Relaxed structures: Ni(001) on Ta-ended TaN(10−12) (tungsten carbide structure)

The metal film is strained to fit the substrate, and the learned potential PET-MAD placed it. DFT then relaxed the substrate's upper half and the film's two nearest planes, with the rest of the film rigid.

The substrate's slab alone (35 N and 35 Ta atoms), relaxed in r2SCAN+rVV10:
70
Lattice="-7.8439 -2.6183 0 1.2704 -10.4732 0 0 0 26.5077" pbc="T T F"
N -6.406 -11.536 5.5
N -5.092 -8.918 5.5
N -3.777 -6.3 5.5
N -2.462 -3.681 5.5
N -1.148 -1.063 5.5
Ta -6.61 -9.795 6.269
Ta -0.081 -9.795 6.269
Ta -5.295 -7.176 6.269
Ta -3.981 -4.558 6.269
Ta -2.666 -1.94 6.269
N -3.266 -11.473 6.782
N -1.952 -8.855 6.782
N -7.166 -6.237 6.782
N -0.637 -6.237 6.782
N -5.852 -3.619 6.782
Ta -5.185 -12.149 7.394
Ta -3.871 -9.531 7.394
Ta -2.556 -6.913 7.394
Ta -1.241 -4.294 7.394
Ta 0.074 -1.676 7.394
N -5.872 -8.526 8.01
N 0.657 -8.526 8.01
N -4.557 -5.907 8.01
N -3.243 -3.289 8.01
N -1.928 -0.671 8.01
Ta -1.282 -9.191 8.775
Ta -6.497 -6.573 8.775
Ta 0.033 -6.573 8.775
Ta -5.182 -3.955 8.775
Ta -3.867 -1.337 8.775
N -4.535 -10.837 9.154
N -3.22 -8.218 9.154
N -1.906 -5.6 9.154
N -7.12 -2.982 9.154
N -0.591 -2.982 9.154
Ta -6.469 -11.504 9.996
Ta -5.153 -8.887 9.986
Ta -3.85 -6.264 9.981
Ta -2.527 -3.651 9.993
Ta -1.208 -1.031 9.992
N -1.888 -10.508 10.449
N -7.116 -7.926 10.461
N -0.601 -7.903 10.459
N -5.781 -5.299 10.471
N -4.46 -2.666 10.461
Ta -6.416 -3.326 11.239
Ta -3.813 -11.193 11.271
Ta -2.579 -8.544 11.314
Ta -1.263 -5.932 11.276
Ta 0.124 -3.342 11.26
N -4.491 -7.564 11.566
N -3.211 -4.954 11.562
N -5.727 -10.22 11.671
N 0.764 -10.217 11.702
N -1.786 -2.404 11.671
Ta -1.182 -10.968 12.516
Ta -6.311 -8.236 12.503
Ta 0.177 -8.195 12.541
Ta -5.111 -5.61 12.497
Ta -3.799 -3.074 12.541
N -7.022 -4.658 12.841
N -5.719 -2.05 12.847
N -3.126 -9.996 12.931
N -1.898 -7.283 12.931
N -0.386 -4.604 12.884
Ta -5.114 -10.592 13.703
Ta -7.631 -2.709 13.687
Ta -1.14 -2.592 13.702
Ta -0.952 -6.023 14.084
Ta -1.846 -8.967 14.162

The strained film alone (60 Ni atoms), relaxed in r2SCAN+rVV10:
60
Lattice="-7.8439 -2.6183 0 1.2704 -10.4732 0 0 0 26.5077" pbc="T T F"
Ni -5.935 -11.334 15.686
Ni -2.714 -10.965 15.683
Ni 0.494 -10.614 15.686
Ni -4.54 -9.407 15.681
Ni -1.326 -9.036 15.688
Ni -6.361 -7.829 15.682
Ni -3.15 -7.475 15.687
Ni 0.098 -7.131 15.689
Ni -4.971 -5.899 15.688
Ni -1.735 -5.565 15.682
Ni -6.789 -4.326 15.686
Ni -3.553 -3.997 15.684
Ni -0.335 -3.636 15.678
Ni -5.37 -2.417 15.687
Ni -2.169 -2.071 15.682
Ni -4.322 -11.149 17.417
Ni -1.109 -10.791 17.418
Ni -6.147 -9.576 17.418
Ni -2.932 -9.22 17.418
Ni 0.294 -8.875 17.426
Ni -4.756 -7.648 17.416
Ni -1.528 -7.301 17.421
Ni -6.578 -6.079 17.418
Ni -3.352 -5.732 17.421
Ni -0.126 -5.384 17.419
Ni -5.173 -4.161 17.424
Ni -1.944 -3.817 17.415
Ni -6.996 -2.592 17.42
Ni -3.767 -2.244 17.422
Ni -0.558 -1.889 17.415
Ni -5.938 -11.317 19.24
Ni -2.715 -10.968 19.24
Ni 0.507 -10.619 19.24
Ni -4.538 -9.397 19.24
Ni -1.316 -9.048 19.24
Ni -6.361 -7.826 19.24
Ni -3.139 -7.477 19.24
Ni 0.084 -7.128 19.24
Ni -4.962 -5.906 19.24
Ni -1.739 -5.557 19.24
Ni -6.784 -4.335 19.24
Ni -3.562 -3.986 19.24
Ni -0.34 -3.637 19.24
Ni -5.385 -2.415 19.24
Ni -2.163 -2.066 19.24
Ni -4.326 -11.142 20.973
Ni -1.104 -10.793 20.973
Ni -6.149 -9.571 20.973
Ni -2.927 -9.222 20.973
Ni 0.295 -8.873 20.973
Ni -4.75 -7.651 20.973
Ni -1.528 -7.302 20.973
Ni -6.573 -6.08 20.973
Ni -3.35 -5.731 20.973
Ni -0.128 -5.382 20.973
Ni -5.173 -4.16 20.973
Ni -1.951 -3.811 20.973
Ni -6.996 -2.589 20.973
Ni -3.774 -2.24 20.973
Ni -0.552 -1.891 20.973

The substrate's slab alone (35 N and 35 Ta atoms), relaxed in r2SCAN+rVV10:
70
Lattice="-7.8439 -2.6183 0 1.2704 -10.4732 0 0 0 26.5077" pbc="T T F"
N -6.406 -11.536 5.5
N -5.092 -8.918 5.5
N -3.777 -6.3 5.5
N -2.462 -3.681 5.5
N -1.148 -1.063 5.5
Ta -6.61 -9.795 6.269
Ta -0.081 -9.795 6.269
Ta -5.295 -7.176 6.269
Ta -3.981 -4.558 6.269
Ta -2.666 -1.94 6.269
N -3.266 -11.473 6.782
N -1.952 -8.855 6.782
N -7.166 -6.237 6.782
N -0.637 -6.237 6.782
N -5.852 -3.619 6.782
Ta -5.185 -12.149 7.394
Ta -3.871 -9.531 7.394
Ta -2.556 -6.913 7.394
Ta -1.241 -4.294 7.394
Ta 0.074 -1.676 7.394
N -5.872 -8.526 8.01
N 0.657 -8.526 8.01
N -4.557 -5.907 8.01
N -3.243 -3.289 8.01
N -1.928 -0.671 8.01
Ta -1.282 -9.191 8.775
Ta -6.497 -6.573 8.775
Ta 0.033 -6.573 8.775
Ta -5.182 -3.955 8.775
Ta -3.867 -1.337 8.775
N -4.535 -10.837 9.154
N -3.22 -8.218 9.154
N -1.906 -5.6 9.154
N -7.12 -2.982 9.154
N -0.591 -2.982 9.154
Ta -6.478 -11.5 9.999
Ta -5.163 -8.882 9.999
Ta -3.849 -6.263 9.999
Ta -2.534 -3.645 9.999
Ta -1.219 -1.027 9.999
N -1.892 -10.524 10.458
N -7.106 -7.906 10.458
N -0.577 -7.906 10.458
N -5.792 -5.287 10.458
N -4.477 -2.669 10.458
Ta -3.841 -11.184 11.258
Ta -2.527 -8.566 11.258
Ta -1.212 -5.948 11.258
Ta -6.426 -3.33 11.258
Ta 0.103 -3.33 11.258
N -5.786 -10.208 11.678
N 0.743 -10.208 11.678
N -4.472 -7.59 11.678
N -3.157 -4.972 11.678
N -1.842 -2.353 11.678
Ta -1.217 -10.863 12.565
Ta -6.432 -8.245 12.565
Ta 0.097 -8.245 12.565
Ta -5.117 -5.626 12.565
Ta -3.803 -3.008 12.565
N -3.186 -9.875 12.856
N -1.871 -7.257 12.856
N -7.085 -4.638 12.856
N -0.556 -4.638 12.856
N -5.771 -2.02 12.856
Ta -5.15 -10.529 13.656
Ta -3.835 -7.91 13.656
Ta -2.521 -5.292 13.656
Ta -7.735 -2.674 13.656
Ta -1.206 -2.674 13.656

The strained film alone (60 Ni atoms), relaxed in r2SCAN+rVV10:
60
Lattice="-7.8439 -2.6183 0 1.2704 -10.4732 0 0 0 26.5077" pbc="T T F"
Ni -5.417 -11.649 15.798
Ni -2.195 -11.3 15.798
Ni -4.018 -9.729 15.798
Ni -0.796 -9.38 15.798
Ni -5.841 -8.158 15.798
Ni -2.619 -7.809 15.798
Ni 0.604 -7.46 15.798
Ni -4.441 -6.238 15.798
Ni -1.219 -5.889 15.798
Ni -6.264 -4.667 15.798
Ni -3.042 -4.318 15.798
Ni 0.18 -3.969 15.798
Ni -4.865 -2.747 15.798
Ni -1.643 -2.398 15.798
Ni -0.243 -0.478 15.798
Ni -3.806 -11.475 17.537
Ni -5.629 -9.904 17.537
Ni -2.407 -9.555 17.537
Ni 0.816 -9.206 17.537
Ni -4.229 -7.984 17.537
Ni -1.007 -7.635 17.537
Ni -6.052 -6.413 17.537
Ni -2.83 -6.064 17.537
Ni 0.392 -5.714 17.537
Ni -4.653 -4.493 17.537
Ni -1.431 -4.144 17.537
Ni -6.476 -2.922 17.537
Ni -3.254 -2.572 17.537
Ni -0.031 -2.223 17.537
Ni -1.854 -0.652 17.537
Ni -5.418 -11.65 19.359
Ni -2.196 -11.301 19.359
Ni -4.018 -9.73 19.359
Ni -0.796 -9.381 19.359
Ni -5.841 -8.159 19.359
Ni -2.619 -7.81 19.359
Ni 0.603 -7.461 19.359
Ni -4.442 -6.239 19.359
Ni -1.22 -5.89 19.359
Ni -6.265 -4.668 19.359
Ni -3.042 -4.319 19.359
Ni 0.18 -3.97 19.359
Ni -4.865 -2.748 19.359
Ni -1.643 -2.399 19.359
Ni -0.244 -0.479 19.359
Ni -3.807 -11.475 21.092
Ni -5.629 -9.904 21.092
Ni -2.407 -9.555 21.092
Ni 0.815 -9.206 21.092
Ni -4.23 -7.984 21.092
Ni -1.008 -7.635 21.092
Ni -6.053 -6.413 21.092
Ni -2.831 -6.064 21.092
Ni 0.392 -5.715 21.092
Ni -4.653 -4.493 21.092
Ni -1.431 -4.144 21.092
Ni -6.476 -2.922 21.092
Ni -3.254 -2.573 21.092
Ni -0.032 -2.224 21.092
Ni -1.855 -0.653 21.092
